Relaxed surfaces of Mg8La (I4/mmm)

Miller indices refer to the conventional cell with roughly a = 9.7 Å, c = 4.7 Å. A slab's termination, or an adsorbate's site, needn't be the most stable one. Unless it was free, the lattice is the bulk crystal's, which may come from another functional.

A (110) slab (2 La and 16 Mg atoms), relaxed in r2SCAN:
18
Lattice="4.8266 0 0 2.4133 6.8079 0 0 0 27.2257" pbc="T T F"
Mg 0 0 7.917
Mg 2.413 2.307 7.853
Mg 4.827 4.5 7.853
La 2.413 0 10.18
Mg 4.827 2.417 10.218
Mg 2.413 4.391 10.218
Mg 2.413 2.317 12.538
Mg 4.827 4.491 12.538
Mg 0 0 12.586
Mg 2.413 0 14.639
Mg 4.827 2.317 14.687
Mg 2.413 4.491 14.687
La 0 0 17.046
Mg 2.413 2.417 17.007
Mg 4.827 4.391 17.007
Mg 2.413 0 19.309
Mg 4.827 2.307 19.373
Mg 2.413 4.5 19.373

A (301) slab (4 La and 32 Mg atoms), relaxed in r2SCAN:
36
Lattice="9.6278 0 0 4.8139 8.6942 0 0 0 23.7981" pbc="T T F"
La 4.814 4.75 7.643
Mg 9.628 2.022 7.867
Mg 8.096 4.852 7.89
Mg 11.16 4.852 7.89
Mg 6.556 7.64 7.942
Mg 12.7 7.64 7.942
Mg 9.628 7.721 7.852
Mg 3.171 1.786 8.047
Mg 6.457 1.786 8.047
La 9.628 0.03 10.526
Mg 1.688 2.994 10.498
Mg 7.94 2.994 10.498
Mg 9.628 5.914 10.494
Mg 3.297 0.033 10.578
Mg 6.331 0.033 10.578
Mg 4.814 2.906 10.581
Mg 6.456 5.743 10.619
Mg 12.8 5.743 10.619
Mg 4.814 1.113 13.217
Mg 3.297 3.986 13.22
Mg 6.331 3.986 13.22
Mg 7.986 6.971 13.179
Mg 11.27 6.971 13.179
Mg 1.688 1.025 13.3
Mg 7.94 1.025 13.3
La 9.628 3.99 13.272
Mg 4.814 6.8 13.304
Mg 3.171 2.233 15.751
Mg 6.457 2.233 15.751
Mg 9.628 1.997 15.931
Mg 4.814 4.992 15.946
Mg 7.886 5.074 15.857
Mg 11.369 5.074 15.857
Mg 6.346 7.862 15.909
Mg 12.909 7.862 15.909
La 9.628 7.964 16.155

A (001) slab (5 La and 40 Mg atoms), relaxed in r2SCAN:
45
Lattice="9.6278 0 0 0 9.6278 0 0 0 25.2931" pbc="T T F"
La 0 0 7.648
Mg 3.134 3.134 7.921
Mg 6.494 3.134 7.921
Mg 3.134 6.494 7.921
Mg 6.494 6.494 7.921
Mg 3.304 0 7.996
Mg 6.323 0 7.996
Mg 0 3.304 7.996
Mg 0 6.323 7.996
Mg 1.65 1.65 10.222
Mg 7.978 1.65 10.222
Mg 1.65 7.978 10.222
Mg 7.978 7.978 10.222
Mg 4.814 1.534 10.285
Mg 1.534 4.814 10.285
La 4.814 4.814 10.254
Mg 8.094 4.814 10.285
Mg 4.814 8.094 10.285
La 0 0 12.647
Mg 3.286 0 12.647
Mg 6.342 0 12.647
Mg 3.107 3.107 12.647
Mg 6.521 3.107 12.647
Mg 0 3.286 12.647
Mg 0 6.342 12.647
Mg 3.107 6.521 12.647
Mg 6.521 6.521 12.647
Mg 4.814 1.534 15.008
Mg 1.534 4.814 15.008
La 4.814 4.814 15.039
Mg 8.094 4.814 15.008
Mg 4.814 8.094 15.008
Mg 1.65 1.65 15.071
Mg 7.978 1.65 15.071
Mg 1.65 7.978 15.071
Mg 7.978 7.978 15.071
Mg 3.304 0 17.297
Mg 6.323 0 17.297
Mg 0 3.304 17.297
Mg 0 6.323 17.297
Mg 3.134 3.134 17.372
Mg 6.494 3.134 17.372
Mg 3.134 6.494 17.372
Mg 6.494 6.494 17.372
La 0 0 17.645

A (211) slab (4 La and 32 Mg atoms), relaxed in r2SCAN:
36
Lattice="7.223 0 0 -2.4189 9.6391 0 0 0 27.4771" pbc="T T F"
Mg 2.166 2.385 7.984
Mg 1.345 5.63 8.017
Mg 0.604 8.77 8.079
La 7.038 0.087 8.645
Mg -0.653 3.458 8.919
Mg -1.537 6.509 9.083
Mg 3.412 4.47 9.944
Mg 4.169 1.103 10.067
Mg 2.619 7.571 10.074
Mg 1.434 2.172 11.081
Mg 0.588 5.514 11.106
Mg -0.332 8.647 11.099
La 5.626 3.262 12.088
Mg 4.772 6.538 12.09
Mg 4.005 9.596 12.178
Mg 3.424 1.044 13.246
Mg 2.53 4.253 13.166
Mg 1.784 7.6 13.171
Mg -1.039 8.618 14.231
Mg 0.601 2.062 14.306
Mg -0.145 5.409 14.311
Mg 5.603 0.065 15.3
Mg 4.836 3.123 15.387
La 3.982 6.4 15.389
Mg 2.717 1.015 16.378
Mg 1.797 4.147 16.371
Mg 0.952 7.49 16.396
Mg -0.234 2.091 17.403
Mg -1.784 8.559 17.41
Mg -1.027 5.191 17.533
Mg 3.923 3.153 18.394
Mg 3.038 6.204 18.558
La 2.57 9.575 18.832
Mg 1.781 0.892 19.398
Mg 1.041 4.032 19.46
Mg 0.22 7.276 19.493

A (101) slab (3 La and 24 Mg atoms), relaxed in r2SCAN:
27
Lattice="7.223 0 0 0.8063 7.1778 0 0 0 27.2213" pbc="T T F"
Mg 5.551 4.962 8.003
Mg 3.114 0.499 8.051
Mg 0.844 3.039 8.051
La 7.932 7.091 9.033
Mg 4.991 2.395 9.491
Mg 2.937 4.692 9.491
Mg 2.099 1.877 10.783
Mg 7.236 4.219 10.754
Mg 5.001 6.72 10.754
Mg 6.448 1.519 12.183
Mg 4.183 3.74 12.206
Mg 2.229 6.238 12.183
Mg 3.424 1.004 13.611
Mg 1.38 3.29 13.611
La 6.417 5.736 13.611
Mg 0.621 0.555 15.015
Mg 5.579 2.776 15.039
Mg 3.381 5.234 15.039
Mg 2.705 2.418 16.439
Mg 4.791 0.075 16.468
Mg 0.61 4.753 16.468
Mg 7.036 1.9 17.73
Mg 2.674 6.78 17.73
La 4.902 4.382 18.188
Mg 3.96 1.256 19.17
Mg 1.69 3.796 19.17
Mg 7.282 6.51 19.218
